Relaxed surfaces of Sc3CO2 (Immm)

Miller indices refer to the conventional cell with roughly a = 3.2 Å, b = 9.6 Å, c = 4.5 Å. A slab's termination, or an adsorbate's site, needn't be the most stable one. Unless it was free, the lattice is the bulk crystal's, which may come from another functional.

A (001) slab (5 C, 10 O and 15 Sc atoms), relaxed in r2SCAN:
30
Lattice="3.2043 0 0 0 9.6139 0 0 0 23.9032" pbc="T T F"
O 1.602 1.539 7.471
Sc 0 3.266 7.504
C 1.602 4.807 7.453
Sc 0 6.348 7.504
O 1.602 8.074 7.471
Sc 0 0 7.583
C 0 0 9.686
Sc 1.602 1.558 9.736
O 0 3.204 9.664
Sc 1.602 4.807 9.71
O 0 6.409 9.664
Sc 1.602 8.056 9.736
Sc 0 0 11.952
O 1.602 1.597 11.952
Sc 0 3.261 11.952
C 1.602 4.807 11.952
Sc 0 6.353 11.952
O 1.602 8.017 11.952
C 0 0 14.217
Sc 1.602 1.558 14.167
O 0 3.204 14.239
Sc 1.602 4.807 14.194
O 0 6.409 14.239
Sc 1.602 8.056 14.167
Sc 0 0 16.32
O 1.602 1.539 16.432
Sc 0 3.266 16.399
Sc 0 6.348 16.399
O 1.602 8.074 16.432
C 1.602 4.807 16.451

A (001) slab with Sc6O4 beyond the crystal's formula (8 C, 20 O and 30 Sc atoms), relaxed in r2SCAN:
58
Lattice="6.4086 0 0 0 9.6139 0 0 0 23.9032" pbc="T T F"
C 4.806 4.807 7.431
O 1.602 1.564 7.467
O 4.806 1.592 7.457
Sc 3.267 3.203 7.502
Sc 6.346 3.203 7.502
Sc 3.267 6.411 7.502
Sc 6.346 6.411 7.502
O 1.602 8.049 7.467
O 4.806 8.022 7.457
Sc 0.01 0 7.569
Sc 3.194 0 7.569
C 0.001 0 9.683
C 3.203 0 9.683
Sc 1.602 1.562 9.723
Sc 4.806 1.563 9.726
O 0.013 3.202 9.679
O 3.192 3.202 9.679
Sc 4.806 4.807 9.7
O 0.013 6.411 9.679
O 3.192 6.411 9.679
Sc 1.602 8.052 9.723
Sc 4.806 8.051 9.726
Sc 1.602 4.807 9.771
O 1.602 1.593 11.942
C 4.806 4.807 11.949
O 1.602 8.021 11.942
Sc 0 0 11.952
Sc 3.204 0 11.952
O 4.806 1.593 11.962
Sc 0 3.253 11.952
Sc 3.204 3.253 11.952
C 1.602 4.807 11.955
Sc 0 6.361 11.952
Sc 3.204 6.361 11.952
O 4.806 8.021 11.962
Sc 4.806 4.807 14.133
C 3.205 0 14.22
C 6.408 0 14.22
Sc 1.602 1.563 14.177
Sc 4.806 1.562 14.18
O 3.217 3.202 14.225
O 6.396 3.202 14.225
Sc 1.602 4.807 14.203
O 3.217 6.411 14.225
O 6.396 6.411 14.225
Sc 1.602 8.051 14.177
Sc 4.806 8.052 14.18
Sc 3.214 0 16.334
Sc 6.399 0 16.334
O 1.602 1.592 16.446
O 4.806 1.564 16.436
Sc 0.063 3.203 16.401
Sc 3.142 3.203 16.401
Sc 0.063 6.411 16.401
Sc 3.142 6.411 16.401
O 1.602 8.022 16.446
O 4.806 8.049 16.436
C 1.602 4.807 16.472

A (001) slab with Sc2 beyond the crystal's formula (10 C, 20 O and 32 Sc atoms), relaxed in r2SCAN:
62
Lattice="3.2043 0 0 0 19.2278 0 0 0 26.1541" pbc="T T F"
Sc 0 0.139 7.473
O 1.602 1.64 7.47
Sc 0 3.297 7.519
C 1.602 4.816 7.499
Sc 0 6.338 7.532
O 1.602 7.989 7.493
Sc 0 9.489 7.502
Sc 1.602 17.59 9.631
C 0 19.189 9.613
Sc 1.602 1.519 9.709
O 0 3.207 9.685
Sc 1.602 4.81 9.727
O 0 6.412 9.7
Sc 1.602 8.1 9.732
C 0 9.655 9.653
Sc 1.602 11.25 9.659
O 0 12.904 9.81
O 0 15.929 9.791
Sc 1.602 14.418 9.855
O 1.602 1.582 11.922
Sc 0 9.644 11.927
O 1.602 11.233 11.944
O 1.602 17.618 11.906
Sc 0 19.196 11.886
Sc 0 3.252 11.951
C 1.602 4.801 11.953
Sc 0 6.352 11.977
O 1.602 8.023 11.956
Sc 0 12.871 12.018
C 1.602 14.427 11.977
Sc 0 15.983 11.993
Sc 1.602 1.55 14.136
O 0 3.188 14.211
Sc 1.602 4.777 14.227
O 0 6.398 14.198
Sc 1.602 8.068 14.178
C 0 9.62 14.201
Sc 1.602 11.169 14.203
O 0 12.839 14.232
O 0 16.031 14.249
Sc 1.602 17.666 14.161
C 0 19.221 14.177
Sc 1.602 14.453 14.268
Sc 0 0.003 16.299
O 1.602 1.517 16.344
Sc 0 6.321 16.422
Sc 0 9.611 16.427
Sc 0 12.902 16.445
O 1.602 17.72 16.363
Sc 0 3.171 16.495
C 1.602 4.766 16.501
O 1.602 8.009 16.454
O 1.602 11.214 16.469
C 1.602 14.46 16.541
Sc 0 16.059 16.523
Sc 1.602 8.083 18.622
Sc 1.602 11.124 18.635
Sc 1.602 4.932 18.652
O 0 6.432 18.661
C 0 9.605 18.655
O 0 12.78 18.684
Sc 1.602 14.282 18.681

A (001) slab with Sc18O12 beyond the crystal's formula (6 C, 24 O and 36 Sc atoms), relaxed in r2SCAN:
66
Lattice="6.4086 0 0 0 9.6139 0 0 0 26.1541" pbc="T T F"
O 1.6 1.577 7.418
O 4.815 1.578 7.413
O 1.6 8.037 7.418
O 4.815 8.036 7.413
Sc 0.001 3.107 7.49
Sc 0.001 6.507 7.49
Sc 0.001 0 7.554
Sc 3.208 0 7.558
Sc 3.207 3.078 7.554
Sc 3.207 6.536 7.554
C 0 0 9.69
Sc 1.557 1.636 9.691
Sc 4.854 1.637 9.692
O 0.003 3.196 9.714
O 3.203 3.203 9.742
Sc 1.603 4.807 9.724
Sc 4.81 4.807 9.718
O 0.003 6.418 9.714
O 3.203 6.411 9.742
Sc 1.557 7.978 9.691
Sc 4.854 7.977 9.692
Sc 0.001 0 11.936
O 1.622 1.59 11.947
O 4.785 1.586 11.943
Sc 0.008 3.25 11.942
Sc 3.199 3.253 11.94
Sc 0.008 6.364 11.942
Sc 3.199 6.361 11.94
O 1.622 8.024 11.947
O 4.785 8.028 11.943
Sc 3.201 0 12.043
C 1.603 4.807 11.955
C 4.809 4.807 11.965
Sc 4.81 4.807 14.111
C -0.001 0 14.199
C 3.202 0 14.189
Sc 1.595 1.557 14.212
Sc 4.812 1.554 14.214
O 3.226 3.221 14.211
O 6.389 3.217 14.207
Sc 1.601 4.807 14.218
O 3.226 6.393 14.211
O 6.389 6.397 14.207
Sc 1.595 8.057 14.212
Sc 4.812 8.06 14.214
Sc 3.201 0 16.436
Sc 6.408 0 16.43
O 1.599 1.611 16.44
O 4.808 1.604 16.413
O 1.599 8.003 16.44
O 4.808 8.01 16.413
Sc 0.046 3.171 16.463
Sc 3.156 3.17 16.462
C 1.602 4.807 16.464
Sc 0.046 6.443 16.463
Sc 3.156 6.444 16.462
Sc 4.803 1.729 18.6
Sc 1.601 4.807 18.6
Sc 4.803 4.807 18.596
Sc 4.803 7.885 18.6
Sc 1.601 1.7 18.664
O 0.002 3.23 18.737
O 3.196 3.229 18.741
O 0.002 6.384 18.737
O 3.196 6.385 18.741
Sc 1.601 7.914 18.664

A (001) slab with Sc6O4 beyond the crystal's formula (3 C, 10 O and 15 Sc atoms), relaxed in r2SCAN:
28
Lattice="3.2043 0 0 0 9.6139 0 0 0 23.9032" pbc="T T F"
O 1.602 1.607 7.45
Sc 0 3.142 7.504
Sc 0 6.472 7.504
O 1.602 8.007 7.45
Sc 0 0 7.558
C 0 0 9.685
Sc 1.602 1.562 9.723
O 0 3.199 9.694
Sc 1.602 4.807 9.745
O 0 6.415 9.694
Sc 1.602 8.052 9.723
Sc 0 0 11.952
O 1.602 1.592 11.952
Sc 0 3.254 11.952
C 1.602 4.807 11.952
Sc 0 6.36 11.952
O 1.602 8.021 11.952
C 0 0 14.219
Sc 1.602 1.562 14.181
O 0 3.199 14.21
Sc 1.602 4.807 14.158
O 0 6.415 14.21
Sc 1.602 8.052 14.181
Sc 0 0 16.346
Sc 0 3.142 16.4
Sc 0 6.472 16.4
O 1.602 1.607 16.453
O 1.602 8.007 16.453
